Relaxed structures: Ama2 Sr2SnS4(010) on P63mc CdS(11-20)

2 cells of Sr2SnS4(010) on 3 of CdS(11-20), with [001] along [1-100]; the film is strained by +1.5% and −1.2% in the plane and −0.1% along its normal. The learned potential PET-MAD placed the film on the substrate, for up to three pairs of terminations. DFT then relaxed up to 6 Å on each side of the interface, with the rest of the substrate held and the rest of the film rigid, and the same atoms of each slab alone.

The interface (54 Cd, 118 S, 16 Sn and 32 Sr atoms), relaxed in r2SCAN+rVV10:
220
Lattice="0 7.1867 0 -20.2823 0 0 0 0 51.2" pbc="T T F"
S -19.54 2.268 6.633
S -12.779 2.268 6.633
S -6.018 2.268 6.633
S -16.159 4.918 6.637
S -9.399 4.918 6.637
S -2.638 4.918 6.637
Cd -17.235 2.802 7.251
Cd -10.474 2.802 7.251
Cd -3.713 2.802 7.251
Cd -13.854 4.382 7.251
Cd -7.093 4.382 7.251
Cd -0.332 4.382 7.251
Cd -13.53 1.165 8.754
Cd -6.769 1.165 8.754
Cd -0.008 1.165 8.754
Cd -16.911 6.02 8.757
Cd -10.15 6.02 8.757
Cd -3.39 6.02 8.757
S -16.096 1.238 8.854
S -9.335 1.238 8.854
S -2.574 1.238 8.854
S -19.477 5.948 8.854
S -12.716 5.948 8.854
S -5.955 5.948 8.854
S -19.473 2.373 10.875
Cd -16.926 2.417 10.947
S -12.713 2.373 10.875
Cd -10.165 2.417 10.947
S -5.952 2.373 10.875
Cd -3.404 2.417 10.947
S -16.093 4.813 10.877
Cd -13.544 4.767 10.947
S -9.332 4.813 10.877
Cd -6.784 4.767 10.947
S -2.571 4.813 10.877
Cd -0.023 4.767 10.947
Cd -20.28 1.198 12.973
S -16.059 1.198 12.973
Cd -13.519 1.198 12.973
S -9.299 1.198 12.973
Cd -6.758 1.198 12.973
S -2.538 1.198 12.973
S -19.44 5.989 12.973
Cd -16.899 5.989 12.973
S -12.679 5.989 12.973
Cd -10.138 5.989 12.973
S -5.918 5.989 12.973
Cd -3.378 5.989 12.973
S -19.44 2.396 15.047
Cd -16.899 2.396 15.047
S -12.679 2.396 15.047
Cd -10.138 2.396 15.047
S -5.918 2.396 15.047
Cd -3.378 2.396 15.047
Cd -20.28 4.791 15.047
S -16.059 4.791 15.047
Cd -13.519 4.791 15.047
S -9.299 4.791 15.047
Cd -6.758 4.791 15.047
S -2.538 4.791 15.047
Cd -20.28 1.198 17.122
S -16.059 1.198 17.122
Cd -13.519 1.198 17.122
S -9.299 1.198 17.122
Cd -6.758 1.198 17.122
S -2.538 1.198 17.122
S -19.44 5.989 17.122
Cd -16.899 5.989 17.122
S -12.679 5.989 17.122
Cd -10.138 5.989 17.122
S -5.918 5.989 17.122
Cd -3.378 5.989 17.122
S -19.474 2.545 19.149
Cd -16.938 2.473 19.1
S -15.94 4.787 19.076
Cd -10.095 2.33 19.244
S -12.638 2.377 19.187
S -5.912 2.363 19.169
Cd -3.358 2.354 19.239
Cd -6.794 4.756 19.163
S -2.645 4.787 19.222
Cd -0.137 4.897 19.182
Cd -13.38 4.803 19.252
S -9.339 4.768 19.256
Cd -17.061 6.153 20.843
S -19.539 6.366 21.05
Cd -6.683 1.035 21.135
S -16.043 1.26 21.16
S -9.258 1.086 21.337
S -2.627 1.143 21.344
Cd -13.461 1.23 21.298
Cd -0.148 1.558 21.298
S -5.985 5.772 21.337
S -12.612 6.001 21.345
Cd -3.412 5.875 21.421
Cd -10.062 5.835 21.491
Cd -17.245 2.808 22.632
S -16.285 5.013 22.9
Cd -10.453 2.415 23.138
Cd -13.768 4.659 23.148
Cd -6.716 4.151 23.197
Cd -0.1 5.34 23.173
S -5.813 1.881 23.324
S -19.582 2.9 23.279
S -12.899 2.357 23.423
Cd -3.321 2.454 23.418
S -2.486 4.798 23.44
S -9.19 4.614 23.596
Sr -7.469 7.099 24.746
S -19.976 0.047 25.015
S -5.227 5.266 25.116
Sr -17.088 6.584 25.183
S -10.062 0.842 25.297
S -14.372 5.462 25.538
S -3.13 1.922 26.088
Sr -0.214 2.842 26.108
Sn -4.964 3.439 26.631
Sr -9.785 3.473 26.602
S -16.352 1.837 26.707
Sn -14.61 3.515 26.919
S -6.815 1.951 26.955
S -12.593 2.282 27.082
S -18.344 4.774 27.149
Sn -20.151 6.361 27.291
S -1.876 5.148 27.445
S -7.852 5.67 27.415
Sn -9.826 7.015 27.517
Sr -4.688 7 27.636
S -11.622 5.516 27.735
Sr -14.066 7.136 27.908
S -20.034 1.145 28.735
S -4.732 4.384 28.844
S -15.012 4.589 29.047
S -9.759 1.555 29.146
Sr -17.442 2.983 29.504
Sr -7.225 3.162 29.762
Sr -2.143 3.242 29.774
Sr -12.326 3.361 29.841
S -14.793 1.464 30.361
S -4.652 1.464 30.361
S -19.867 4.481 30.439
S -9.726 4.481 30.439
Sr -19.84 7.03 31.688
Sr -9.699 7.03 31.688
S -12.827 5.556 32.05
S -2.686 5.556 32.05
Sn -14.794 6.935 32.019
Sn -4.653 6.935 32.019
S -16.748 5.54 32.057
S -6.607 5.54 32.057
S -11.677 1.946 32.542
S -1.536 1.946 32.542
S -17.897 1.967 32.547
S -7.756 1.967 32.547
Sn -19.866 3.342 32.581
Sn -9.725 3.342 32.581
Sr -14.775 3.436 32.908
Sr -4.633 3.436 32.908
S -14.798 0.888 34.161
S -4.657 0.888 34.161
S -19.862 5.06 34.236
S -9.721 5.06 34.236
Sr -17.331 6.776 34.882
Sr -12.259 6.774 34.875
Sr -7.19 6.776 34.882
Sr -2.118 6.774 34.875
S -14.793 5.057 35.519
S -4.652 5.057 35.519
S -19.867 0.888 35.597
S -9.726 0.888 35.597
Sr -19.84 3.436 36.845
Sr -9.699 3.436 36.845
S -16.748 1.947 37.215
S -6.607 1.947 37.215
S -12.827 1.962 37.208
S -2.686 1.962 37.208
Sn -14.794 3.341 37.177
Sn -4.653 3.341 37.177
S -11.677 5.54 37.699
S -1.536 5.54 37.699
S -17.897 5.56 37.705
S -7.756 5.56 37.705
Sn -19.866 6.935 37.739
Sn -9.725 6.935 37.739
Sr -14.775 7.029 38.066
Sr -4.633 7.029 38.066
S -14.798 4.481 39.319
S -4.657 4.481 39.319
S -19.862 1.467 39.394
S -9.721 1.467 39.394
Sr -17.406 3.317 39.963
Sr -7.265 3.317 39.963
Sr -12.283 3.133 40.061
Sr -2.142 3.133 40.061
S -14.81 1.402 40.722
S -4.669 1.402 40.722
S -19.992 4.596 40.713
S -9.851 4.596 40.713
Sr -19.343 7.107 41.977
Sr -9.202 7.107 41.977
S -16.84 5.482 42.15
S -6.699 5.482 42.15
Sn -14.937 6.846 42.387
Sn -4.796 6.846 42.387
S -13.083 5.297 42.452
S -2.942 5.297 42.452
S -11.475 1.948 42.877
S -1.334 1.948 42.877
S -17.868 2.234 42.857
S -7.727 2.234 42.857
Sn -19.84 3.602 42.917
Sn -9.699 3.602 42.917
Sr -15.108 3.213 43.107
Sr -4.967 3.213 43.107
S -19.858 5.369 44.496
S -9.717 5.369 44.496
S -14.842 0.695 44.575
S -4.701 0.695 44.575
Sr -12.134 6.924 44.594
Sr -1.993 6.924 44.594

The strained slab of Ama2 Sr2SnS4(010) alone (64 S, 16 Sn and 32 Sr atoms), relaxed in r2SCAN+rVV10:
112
Lattice="0 7.1867 0 -20.2823 0 0 0 0 33.6" pbc="T T F"
S -19.93 0.68 7.1
S -9.789 0.68 7.1
Sr -17.217 6.933 7.057
Sr -7.076 6.933 7.057
S -14.815 5.358 7.165
S -4.673 5.358 7.165
Sr -20.175 3.211 8.547
Sr -10.034 3.211 8.547
S -16.559 1.949 8.796
S -6.418 1.949 8.796
S -12.806 2.229 8.802
S -2.665 2.229 8.802
Sn -14.777 3.6 8.759
Sn -4.635 3.6 8.759
S -18.153 5.295 9.212
S -8.012 5.295 9.212
Sn -20.016 6.835 9.284
Sn -9.875 6.835 9.284
S -11.777 5.467 9.516
S -1.636 5.467 9.516
Sr -14.289 7.103 9.679
Sr -4.148 7.103 9.679
S -19.888 1.396 10.943
S -9.747 1.396 10.943
S -14.922 4.596 10.961
S -4.781 4.596 10.961
Sr -17.36 3.127 11.617
Sr -7.218 3.127 11.617
Sr -12.336 3.303 11.711
Sr -2.195 3.303 11.711
S -14.799 1.462 12.284
S -4.658 1.462 12.284
S -19.873 4.48 12.361
S -9.732 4.48 12.361
Sr -19.846 7.028 13.61
Sr -9.705 7.028 13.61
Sn -14.8 6.933 13.941
Sn -4.659 6.933 13.941
S -16.754 5.539 13.98
S -6.613 5.539 13.98
S -12.832 5.555 13.972
S -2.691 5.555 13.972
S -11.683 1.945 14.464
S -1.542 1.945 14.464
S -17.903 1.966 14.469
S -7.762 1.966 14.469
Sn -19.872 3.341 14.503
Sn -9.731 3.341 14.503
Sr -14.78 3.434 14.831
Sr -4.639 3.434 14.831
S -14.804 0.886 16.083
S -4.663 0.886 16.083
S -19.868 5.059 16.158
S -9.727 5.059 16.158
Sr -17.337 6.775 16.804
Sr -12.265 6.773 16.798
Sr -7.195 6.775 16.804
Sr -2.123 6.773 16.798
S -14.799 5.056 17.442
S -4.658 5.056 17.442
S -19.873 0.887 17.519
S -9.732 0.887 17.519
Sr -19.846 3.435 18.768
Sr -9.705 3.435 18.768
S -16.754 1.946 19.137
S -6.613 1.946 19.137
S -12.832 1.961 19.13
S -2.691 1.961 19.13
Sn -14.8 3.34 19.099
Sn -4.659 3.34 19.099
S -11.683 5.538 19.622
S -1.542 5.538 19.622
S -17.903 5.559 19.627
S -7.762 5.559 19.627
Sn -19.872 6.934 19.661
Sn -9.731 6.934 19.661
Sr -14.78 7.028 19.989
Sr -4.639 7.028 19.989
S -14.804 4.48 21.241
S -4.663 4.48 21.241
S -19.868 1.466 21.316
S -9.727 1.466 21.316
Sr -17.412 3.315 21.885
Sr -7.271 3.315 21.885
Sr -12.289 3.131 21.983
Sr -2.148 3.131 21.983
S -14.816 1.401 22.645
S -4.674 1.401 22.645
S -19.998 4.595 22.635
S -9.857 4.595 22.635
Sr -19.349 7.105 23.9
Sr -9.208 7.105 23.9
S -16.846 5.481 24.072
S -6.705 5.481 24.072
Sn -14.943 6.845 24.31
Sn -4.802 6.845 24.31
S -13.089 5.295 24.374
S -2.948 5.295 24.374
S -11.481 1.947 24.799
S -1.34 1.947 24.799
S -17.874 2.232 24.779
S -7.733 2.232 24.779
Sn -19.846 3.601 24.839
Sn -9.705 3.601 24.839
Sr -15.114 3.212 25.029
Sr -4.973 3.212 25.029
S -19.864 5.367 26.419
S -9.723 5.367 26.419
S -14.848 0.693 26.498
S -4.707 0.693 26.498
Sr -12.14 6.923 26.517
Sr -1.999 6.923 26.517
